Relaxed structures from a DFT study of Al on Ga's site at the threading mixed (a+c) dislocation in GaN (P63mc)

They can include metastable forms and reference structures, such as a clean host or a free molecule. Learned potentials proposed many of the starting structures, and made any amorphous part.

Carriers that the clean core traps (336 Ga and 336 N atoms, charge +2, net moment 2 μB), relaxed in r2SCAN:
672
Lattice="19.2073 -19.3712 2.4399 18.9034 19.3712 -3.2153 0 0 10.3674" pbc="T T T"
N 16.953 11.995 -1.862
N 21.709 9.214 -1.776
N 20.169 11.984 -1.757
N 23.337 11.995 -1.795
N 15.479 14.843 -1.802
N 18.729 14.767 -1.656
N 21.923 14.762 -1.637
Ga 28.039 7.45 -1.515
Ga 13.677 10.165 -1.544
Ga 15.296 7.293 -1.375
Ga 26.447 10.162 -1.376
N 20.631 17.534 -1.431
N 17.454 17.57 -1.441
Ga 16.894 10.119 -1.27
Ga 15.34 12.947 -1.309
Ga 24.909 7.426 -1.205
Ga 23.297 10.158 -1.182
Ga 24.935 12.914 -1.188
Ga 26.614 4.719 -1.13
Ga 18.547 7.351 -1.137
Ga 21.755 7.389 -1.085
Ga 20.114 10.133 -1.147
Ga 18.575 12.898 -1.125
Ga 21.773 12.906 -1.09
Ga 17.16 15.698 -0.995
Ga 20.335 4.614 -0.909
Ga 23.507 4.649 -0.937
Ga 20.361 15.671 -0.937
Ga 28.593 2.092 -0.793
Ga 25.456 1.914 -0.692
Ga 19.086 18.451 -0.713
Ga 35.343 0.974 -0.631
Ga 32.215 1.262 -0.615
Ga 19.142 1.824 -0.62
Ga 22.3 1.866 -0.628
Ga 30.323 -0.506 -0.49
N 32.565 4.781 -0.388
Ga 21.06 -0.927 -0.292
Ga 24.217 -0.889 -0.317
Ga 27.358 -0.807 -0.333
N 7.08 4.641 -0.279
Ga 12.856 0.54 -0.129
Ga 34.173 3.786 -0.124
N 10.354 4.574 -0.107
N 8.862 7.397 -0.059
Ga 26.209 -3.634 0.029
Ga 9.878 0.841 0.03
Ga 3.566 0.919 0.05
Ga 6.728 0.912 0.039
N 31.303 -4.388 0.14
N 10.523 10.211 0.106
Ga 29.484 -3.551 0.246
N 12.118 7.324 0.228
Ga 16.8 -3.799 0.312
Ga 5.442 3.696 0.263
Ga 8.65 3.666 0.333
N 29.551 4.797 0.257
Ga 28.021 -6.379 0.365
N 13.716 4.405 0.417
N 27.978 7.47 0.426
N 13.721 10.18 0.429
Ga 7.209 6.471 0.456
Ga 11.923 3.578 0.561
Ga 10.426 6.416 0.645
N 15.327 7.282 0.599
N 26.405 10.184 0.568
Ga 31.273 -6.293 0.738
N 12.207 -4.764 0.725
Ga 31.192 4.082 0.698
N 24.889 7.418 0.741
N 16.915 10.122 0.695
N 15.375 12.968 0.659
Ga 15.399 -6.589 0.826
N 26.592 4.69 0.813
N 18.564 7.329 0.826
N 20.113 10.134 0.809
N 23.277 10.167 0.768
N 18.572 12.916 0.835
N 24.894 12.946 0.761
N 10.644 -7.434 0.88
N 17.127 4.502 0.934
Ga 29.604 6.608 0.874
N 21.758 7.374 0.869
Ga 12.08 9.207 0.874
N 21.749 12.928 0.864
N 33.481 -1.654 1.005
N 23.523 4.621 1.014
Ga 13.672 6.293 1.026
N 17.135 15.726 0.965
N 20.325 15.703 1.019
N 20.362 4.58 1.05
Ga 28.015 9.275 1.054
Ga 13.698 12.053 1.082
N 7.55 -7.387 1.231
Ga 13.856 -4.047 1.173
N 28.649 2.015 1.162
Ga 15.277 9.175 1.196
N 19.043 18.493 1.241
Ga 12.278 -6.585 1.328
N 9.227 -4.665 1.266
Ga 33.138 -3.532 1.26
N 35.359 1.028 1.328
N 32.238 1.339 1.322
N 19.17 1.778 1.34
N 22.335 1.832 1.329
N 25.498 1.875 1.268
Ga 26.497 6.537 1.309
Ga 24.875 9.251 1.337
N 30.294 -0.524 1.434
N 16.011 1.633 1.357
Ga 28.191 3.846 1.401
Ga 16.952 6.4 1.41
Ga 18.509 9.199 1.407
Ga 16.935 11.98 1.355
Ga 23.337 11.992 1.438
Ga 15.459 14.796 1.41
Ga 10.691 -9.241 1.492
N 6.16 -4.608 1.493
Ga 23.367 6.481 1.518
Ga 21.714 9.225 1.454
Ga 20.157 11.976 1.47
N 11.2 -1.989 1.568
N 24.246 -0.924 1.638
N 27.375 -0.849 1.619
Ga 15.609 3.507 1.596
Ga 20.188 6.451 1.551
Ga 18.706 14.743 1.566
Ga 21.901 14.745 1.593
N 8.058 -1.852 1.684
N 14.76 -1.375 1.703
N 17.904 -1.06 1.723
N 21.084 -0.967 1.665
Ga 35.147 -0.856 1.745
Ga 18.812 3.651 1.749
Ga 25.132 3.736 1.681
Ga 9.16 -6.508 1.776
Ga 10.83 -3.828 1.847
N 4.896 -1.833 1.758
N 12.833 0.566 1.801
Ga 21.996 3.698 1.771
N 34.14 3.866 1.81
Ga 17.433 17.533 1.784
Ga 20.602 17.511 1.796
N 23.034 -3.712 1.948
Ga 32.114 -0.58 1.884
N 19.874 -3.752 2.02
N 26.241 -3.669 1.991
N 3.595 0.942 2.005
N 6.758 0.938 1.994
N 9.897 0.879 1.984
Ga 23.968 0.951 2.049
Ga 27.154 1.041 1.988
Ga 30.372 1.506 2.03
N 23.07 -14.724 2.122
Ga 7.76 -3.711 2.132
Ga 17.674 0.828 2.107
Ga 20.808 0.909 2.082
Ga 33.858 2.012 2.124
N 19.9 -14.72 2.188
N 21.624 -6.488 2.188
N 24.818 -6.457 2.175
N 29.504 -3.544 2.197
Ga 14.657 0.575 2.25
N 5.47 3.719 2.221
N 21.63 -11.98 2.268
N 24.829 -11.967 2.253
N 23.27 -9.224 2.261
N 26.489 -9.194 2.324
N 28.059 -6.392 2.331
N 16.769 -3.885 2.25
Ga 4.627 -3.693 2.252
N 8.686 3.697 2.296
N 16.782 -14.655 2.378
N 18.473 -11.968 2.427
N 20.093 -9.247 2.356
N 18.473 -6.54 2.369
Ga 19.559 -1.886 2.44
Ga 22.717 -1.841 2.387
Ga 25.878 -1.789 2.383
Ga 29.048 -1.649 2.354
Ga 12.878 -1.4 2.404
Ga 9.698 -1.005 2.385
Ga 6.515 -0.931 2.45
N 7.233 6.488 2.416
Ga 19.61 -18.452 2.523
Ga 16.397 -2.036 2.531
Ga 3.345 -0.924 2.487
N 11.959 3.591 2.523
N 31.059 3.753 2.513
N 16.935 -9.258 2.613
N 10.464 6.429 2.612
Ga 21.476 -15.683 2.722
N 15.332 -11.937 2.744
N 31.342 -6.29 2.716
Ga 21.493 -4.625 2.69
Ga 24.667 -4.584 2.67
Ga 11.56 1.694 2.712
Ga 2.046 1.847 2.731
Ga 8.38 1.818 2.725
Ga 5.21 1.851 2.71
Ga 18.339 -15.675 2.834
Ga 23.238 -7.372 2.845
N 15.338 -6.563 2.765
Ga 27.923 -4.493 2.801
N 29.543 6.537 2.813
N 12.116 9.198 2.847
Ga 20.063 -12.919 2.938
Ga 23.223 -12.907 2.852
Ga 21.697 -10.154 2.936
Ga 24.875 -10.124 2.913
Ga 20.09 -7.412 2.948
Ga 26.442 -7.326 2.905
Ga 18.392 -4.687 2.855
Ga 7.096 4.616 2.943
Ga 32.673 4.68 2.86
Ga 28.084 -10.111 3.041
N 13.784 -9.241 3.003
N 13.724 -3.793 2.995
N 13.734 6.296 3.005
N 27.969 9.244 2.995
Ga 18.553 -10.164 3.113
Ga 29.678 -7.272 3.149
Ga 10.355 4.533 3.104
N 13.715 12.069 3.056
Ga 16.94 -12.884 3.171
N 12.201 -11.897 3.191
Ga 16.971 -7.444 3.229
N 33.12 -3.532 3.215
Ga 8.848 7.381 3.158
N 15.305 9.172 3.168
N 12.213 -6.527 3.269
Ga 15.324 -4.729 3.321
N 28.098 3.742 3.344
N 26.446 6.486 3.253
N 24.85 9.232 3.284
Ga 10.488 10.194 3.318
N 16.953 11.995 3.322
Ga 15.414 -10.145 3.44
N 10.635 -9.207 3.434
Ga 31.382 -4.436 3.381
N 16.976 6.378 3.376
Ga 12.078 7.3 3.437
N 18.523 9.194 3.368
N 21.709 9.214 3.407
N 20.169 11.984 3.427
N 23.337 11.995 3.388
N 15.48 14.843 3.382
N 15.539 3.517 3.534
Ga 29.702 4.748 3.501
N 20.178 6.425 3.508
N 23.336 6.446 3.469
N 18.729 14.767 3.528
N 21.923 14.762 3.547
Ga 13.831 -12.802 3.586
N 25.07 3.678 3.629
Ga 13.677 10.165 3.64
Ga 13.841 -7.45 3.663
N 9.105 -6.462 3.72
N 35.108 -0.816 3.696
N 18.767 3.619 3.707
N 21.946 3.653 3.725
Ga 13.764 4.423 3.653
Ga 28.039 7.45 3.669
N 17.454 17.57 3.743
N 10.741 -3.742 3.789
N 32.084 -0.567 3.82
Ga 15.296 7.293 3.809
Ga 26.447 10.162 3.807
N 20.631 17.534 3.752
Ga 12.264 -10.108 3.861
Ga 16.894 10.119 3.913
Ga 15.34 12.947 3.875
Ga 12.355 -4.735 3.968
N 20.753 0.859 4.035
N 23.908 0.896 4.005
N 27.091 0.975 3.951
N 30.293 1.36 3.966
Ga 18.547 7.351 4.047
Ga 24.909 7.426 3.979
Ga 20.114 10.133 4.036
Ga 23.297 10.158 4.002
Ga 24.935 12.914 3.996
Ga 10.706 -7.42 4.123
N 7.702 -3.66 4.079
N 17.621 0.787 4.057
N 33.845 2.093 4.072
Ga 17.087 4.557 4.147
Ga 26.614 4.719 4.054
Ga 21.755 7.389 4.099
Ga 18.575 12.898 4.059
Ga 21.773 12.906 4.094
N 4.579 -3.653 4.204
Ga 33.469 -1.727 4.225
N 14.618 0.546 4.183
Ga 23.507 4.649 4.246
Ga 17.16 15.698 4.189
Ga 20.361 15.671 4.247
N 22.668 -1.892 4.341
N 25.835 -1.845 4.34
N 28.979 -1.755 4.316
N 12.828 -1.331 4.34
N 9.649 -0.954 4.346
Ga 20.335 4.614 4.274
N 19.506 -1.94 4.395
N 3.297 -0.883 4.442
N 6.463 -0.885 4.406
Ga 28.593 2.092 4.391
N 19.632 -18.421 4.479
Ga 7.572 -7.387 4.472
Ga 9.25 -4.694 4.508
N 16.392 -2.115 4.481
Ga 25.456 1.914 4.492
Ga 19.086 18.451 4.471
N 21.444 -4.663 4.642
N 24.643 -4.617 4.63
Ga 35.343 0.974 4.553
Ga 32.215 1.262 4.568
Ga 15.99 1.714 4.578
Ga 19.142 1.824 4.564
Ga 22.3 1.866 4.556
N 21.494 -15.66 4.675
Ga 6.148 -4.625 4.729
Ga 30.323 -0.506 4.694
N 11.502 1.781 4.673
N 1.998 1.888 4.684
N 5.169 1.89 4.665
N 8.346 1.864 4.683
N 18.341 -15.642 4.783
N 23.233 -12.89 4.806
N 23.22 -7.386 4.799
N 18.314 -4.742 4.8
N 27.92 -4.542 4.773
Ga 11.15 -2.071 4.797
N 32.565 4.781 4.795
N 20.055 -12.901 4.887
N 21.683 -10.15 4.887
N 24.882 -10.121 4.87
N 20.045 -7.43 4.895
N 26.449 -7.34 4.868
Ga 8.021 -1.884 4.91
Ga 14.743 -1.282 4.941
Ga 17.889 -0.996 4.945
Ga 21.06 -0.927 4.892
Ga 24.217 -0.889 4.867
Ga 27.358 -0.807 4.851
N 7.08 4.641 4.905
N 28.11 -10.112 5.007
Ga 4.863 -1.855 4.987
N 16.907 -12.861 5.113
N 18.516 -10.161 5.058
N 29.715 -7.286 5.122
Ga 12.856 0.54 5.055
Ga 34.173 3.786 5.06
N 10.354 4.574 5.076
N 8.862 7.397 5.125
Ga 18.098 -17.506 5.24
N 16.899 -7.47 5.172
Ga 23.009 -3.679 5.175
Ga 26.209 -3.634 5.213
Ga 9.878 0.841 5.214
Ga 3.566 0.919 5.233
Ga 6.728 0.912 5.223
N 15.203 -4.808 5.26
N 31.303 -4.388 5.324
Ga 19.864 -3.712 5.252
N 10.523 10.211 5.29
Ga 19.954 -14.755 5.422
Ga 23.105 -14.751 5.351
N 15.355 -10.161 5.381
Ga 21.624 -6.464 5.421
Ga 24.8 -6.433 5.401
Ga 29.484 -3.551 5.429
Ga 5.442 3.696 5.447
N 29.551 4.797 5.441
N 12.118 7.324 5.412
N 13.759 -12.848 5.526
Ga 21.66 -11.991 5.501
Ga 24.837 -11.976 5.478
Ga 23.275 -9.216 5.491
Ga 26.473 -9.191 5.545
Ga 28.021 -6.379 5.549
Ga 16.8 -3.799 5.496
Ga 8.65 3.666 5.517
Ga 16.859 -14.707 5.62
Ga 20.12 -9.24 5.593
N 13.764 -7.477 5.604
Ga 18.497 -6.513 5.609
N 13.716 4.405 5.601
Ga 7.209 6.471 5.639
N 27.978 7.47 5.61
N 13.721 10.18 5.613
Ga 18.527 -11.987 5.666
Ga 11.923 3.578 5.744
N 12.201 -10.137 5.801
Ga 10.426 6.416 5.829
N 15.327 7.282 5.782
N 26.405 10.184 5.752
N 15.375 12.968 5.842
Ga 16.985 -9.269 5.854
Ga 31.273 -6.293 5.922
N 12.207 -4.764 5.908
Ga 31.192 4.082 5.881
N 24.889 7.418 5.925
N 16.915 10.122 5.879
N 24.894 12.946 5.945
Ga 15.4 -11.975 5.985
Ga 15.399 -6.589 6.01
N 26.592 4.69 5.996
N 18.564 7.329 6.01
N 20.113 10.134 5.993
N 23.277 10.167 5.952
N 18.572 12.916 6.018
N 21.749 12.928 6.047
N 10.644 -7.434 6.063
N 17.127 4.502 6.118
Ga 29.604 6.608 6.058
N 21.758 7.374 6.053
Ga 12.08 9.207 6.058
N 17.135 15.726 6.149
Ga 13.844 -9.272 6.247
N 33.481 -1.654 6.188
N 20.362 4.58 6.234
N 23.523 4.621 6.198
Ga 13.672 6.293 6.21
Ga 28.015 9.275 6.238
N 20.325 15.703 6.203
N 28.649 2.015 6.346
Ga 13.698 12.053 6.266
Ga 12.273 -11.933 6.434
N 7.55 -7.387 6.415
Ga 13.856 -4.047 6.357
Ga 33.138 -3.532 6.444
Ga 15.277 9.175 6.38
N 19.043 18.493 6.425
Ga 12.278 -6.585 6.512
N 9.227 -4.665 6.45
N 35.359 1.028 6.512
N 32.238 1.339 6.506
N 16.011 1.633 6.54
N 19.17 1.778 6.523
N 22.335 1.832 6.513
N 25.498 1.875 6.451
Ga 26.497 6.537 6.493
Ga 24.875 9.251 6.521
Ga 16.935 11.98 6.539
N 30.294 -0.524 6.618
Ga 28.191 3.846 6.584
Ga 16.952 6.4 6.594
Ga 18.509 9.199 6.591
Ga 21.714 9.225 6.638
Ga 23.337 11.992 6.622
Ga 15.459 14.796 6.594
Ga 10.691 -9.241 6.676
N 6.16 -4.608 6.677
Ga 20.188 6.451 6.734
Ga 23.367 6.481 6.702
Ga 20.157 11.976 6.653
Ga 18.706 14.743 6.749
N 11.2 -1.989 6.752
N 21.084 -0.967 6.849
N 24.246 -0.924 6.822
N 27.375 -0.849 6.803
Ga 15.609 3.507 6.78
Ga 21.901 14.745 6.776
N 8.058 -1.852 6.867
N 4.896 -1.833 6.942
N 14.76 -1.375 6.887
N 17.904 -1.06 6.907
Ga 35.147 -0.856 6.928
Ga 18.812 3.651 6.933
Ga 25.132 3.736 6.865
Ga 9.16 -6.508 6.96
Ga 10.829 -3.828 7.031
N 12.833 0.566 6.985
Ga 21.996 3.698 6.955
N 34.14 3.866 6.993
Ga 17.433 17.533 6.968
Ga 20.602 17.511 6.979
N 23.034 -3.712 7.131
Ga 32.114 -0.58 7.068
N 18.047 -17.457 7.194
N 19.874 -3.752 7.203
N 26.241 -3.669 7.175
N 3.595 0.942 7.188
N 6.758 0.938 7.178
N 9.897 0.879 7.167
Ga 23.968 0.951 7.233
Ga 27.154 1.041 7.171
Ga 30.372 1.506 7.213
N 23.07 -14.724 7.306
Ga 7.76 -3.711 7.316
Ga 17.674 0.828 7.291
Ga 20.808 0.909 7.265
Ga 33.858 2.012 7.308
N 19.9 -14.72 7.371
N 24.829 -11.967 7.436
N 23.27 -9.224 7.445
N 21.624 -6.488 7.372
N 24.818 -6.457 7.358
N 16.769 -3.885 7.434
Ga 4.627 -3.693 7.436
N 29.504 -3.544 7.381
Ga 14.657 0.575 7.434
N 5.47 3.719 7.404
N 21.63 -11.98 7.451
N 20.093 -9.247 7.54
N 26.489 -9.194 7.507
N 28.059 -6.392 7.514
Ga 29.048 -1.649 7.538
N 8.686 3.697 7.48
N 16.782 -14.655 7.562
N 18.473 -11.968 7.61
N 18.473 -6.54 7.552
Ga 19.559 -1.886 7.624
Ga 22.717 -1.841 7.571
Ga 25.878 -1.789 7.567
Ga 12.878 -1.4 7.588
Ga 9.698 -1.005 7.568
Ga 6.515 -0.931 7.634
N 7.233 6.488 7.599
Ga 19.61 -18.452 7.707
Ga 16.397 -2.036 7.714
Ga 3.345 -0.924 7.671
N 11.959 3.591 7.706
N 31.059 3.753 7.697
N 16.935 -9.258 7.796
N 10.464 6.429 7.796
Ga 21.476 -15.683 7.905
N 15.332 -11.937 7.928
N 15.338 -6.563 7.949
N 31.342 -6.29 7.9
Ga 21.493 -4.625 7.874
Ga 24.667 -4.584 7.854
Ga 11.56 1.694 7.895
Ga 2.046 1.847 7.915
Ga 8.38 1.818 7.909
Ga 5.21 1.851 7.894
Ga 18.339 -15.675 8.017
Ga 23.223 -12.907 8.035
Ga 23.238 -7.372 8.028
Ga 18.392 -4.687 8.039
Ga 27.923 -4.493 7.984
Ga 32.673 4.68 8.044
N 29.543 6.537 7.996
N 12.116 9.198 8.03
Ga 20.063 -12.919 8.121
Ga 21.697 -10.154 8.12
Ga 24.875 -10.124 8.096
Ga 20.09 -7.412 8.132
Ga 26.442 -7.326 8.088
Ga 7.096 4.616 8.126
Ga 28.084 -10.111 8.225
N 13.784 -9.241 8.187
N 13.724 -3.793 8.179
N 13.734 6.296 8.189
N 27.969 9.244 8.179
N 13.715 12.069 8.239
Ga 18.553 -10.164 8.297
Ga 29.678 -7.272 8.332
Ga 10.355 4.533 8.288
Ga 8.848 7.381 8.341
Ga 16.94 -12.884 8.355
N 12.201 -11.897 8.375
Ga 16.971 -7.444 8.413
N 33.12 -3.532 8.398
N 26.446 6.486 8.437
N 15.305 9.172 8.351
N 12.213 -6.527 8.453
Ga 15.324 -4.729 8.505
N 28.098 3.742 8.528
N 24.85 9.232 8.467
Ga 10.487 10.194 8.501
Ga 15.414 -10.145 8.624
N 10.635 -9.207 8.617
Ga 31.382 -4.436 8.565
N 16.976 6.378 8.56
Ga 12.078 7.3 8.621
N 18.523 9.194 8.552
N 15.539 3.517 8.718
Ga 29.702 4.748 8.685
N 20.178 6.425 8.691
N 23.336 6.446 8.652
Ga 13.831 -12.802 8.77
Ga 13.841 -7.45 8.847
N 25.07 3.678 8.813
Ga 13.764 4.423 8.836
N 9.105 -6.462 8.903
N 35.108 -0.816 8.88
N 18.767 3.619 8.891
N 21.946 3.653 8.909
Ga 12.264 -10.108 9.045
N 10.741 -3.742 8.973
N 32.084 -0.567 9.003
N 27.091 0.975 9.134
N 30.293 1.36 9.15
Ga 12.355 -4.735 9.152
N 17.621 0.787 9.24
N 20.753 0.859 9.219
N 23.908 0.896 9.189
Ga 10.706 -7.42 9.307
N 7.702 -3.66 9.263
N 33.845 2.093 9.256
Ga 17.087 4.557 9.331
N 4.579 -3.653 9.387
Ga 33.469 -1.727 9.409
N 14.618 0.546 9.367
N 22.668 -1.892 9.525
N 25.835 -1.844 9.523
N 28.979 -1.755 9.5
N 12.828 -1.331 9.524
N 9.649 -0.954 9.53
N 19.506 -1.94 9.579
N 3.297 -0.883 9.625
N 6.463 -0.885 9.59
N 19.632 -18.421 9.662
Ga 7.572 -7.387 9.656
Ga 9.25 -4.694 9.692
N 16.392 -2.115 9.665
N 21.444 -4.663 9.826
N 24.643 -4.617 9.814
Ga 15.99 1.714 9.762
N 5.169 1.89 9.849
N 21.494 -15.66 9.859
Ga 6.148 -4.625 9.912
N 11.502 1.781 9.856
N 1.998 1.888 9.868
N 8.346 1.864 9.866
N 18.341 -15.642 9.967
N 23.233 -12.89 9.99
N 23.22 -7.386 9.983
N 18.314 -4.742 9.983
N 27.92 -4.542 9.957
Ga 11.15 -2.071 9.981
N 20.055 -12.901 10.071
N 21.683 -10.15 10.071
N 24.882 -10.121 10.054
N 20.045 -7.43 10.079
N 26.449 -7.34 10.052
Ga 8.021 -1.884 10.093
Ga 14.743 -1.282 10.125
Ga 17.889 -0.996 10.128
N 18.516 -10.161 10.241
N 28.11 -10.112 10.191
Ga 4.863 -1.855 10.17
N 16.907 -12.861 10.296
N 29.714 -7.286 10.306
Ga 18.098 -17.506 10.424
N 16.899 -7.47 10.356
N 15.203 -4.808 10.444
Ga 19.864 -3.712 10.436
Ga 23.009 -3.679 10.359
Ga 23.105 -14.751 10.535
Ga 19.954 -14.755 10.606
N 15.355 -10.161 10.565
Ga 21.624 -6.464 10.604
Ga 24.8 -6.433 10.584
N 13.759 -12.848 10.71
Ga 21.66 -11.991 10.684
Ga 24.837 -11.976 10.662
Ga 23.275 -9.216 10.674
Ga 26.473 -9.191 10.729
Ga 16.859 -14.707 10.803
Ga 18.527 -11.987 10.85
Ga 20.12 -9.24 10.777
N 13.764 -7.477 10.788
Ga 18.497 -6.513 10.793
N 12.201 -10.137 10.985
Ga 16.985 -9.269 11.038
Ga 15.4 -11.975 11.169
Ga 13.844 -9.272 11.431
Ga 12.273 -11.933 11.618
N 18.047 -17.457 12.377
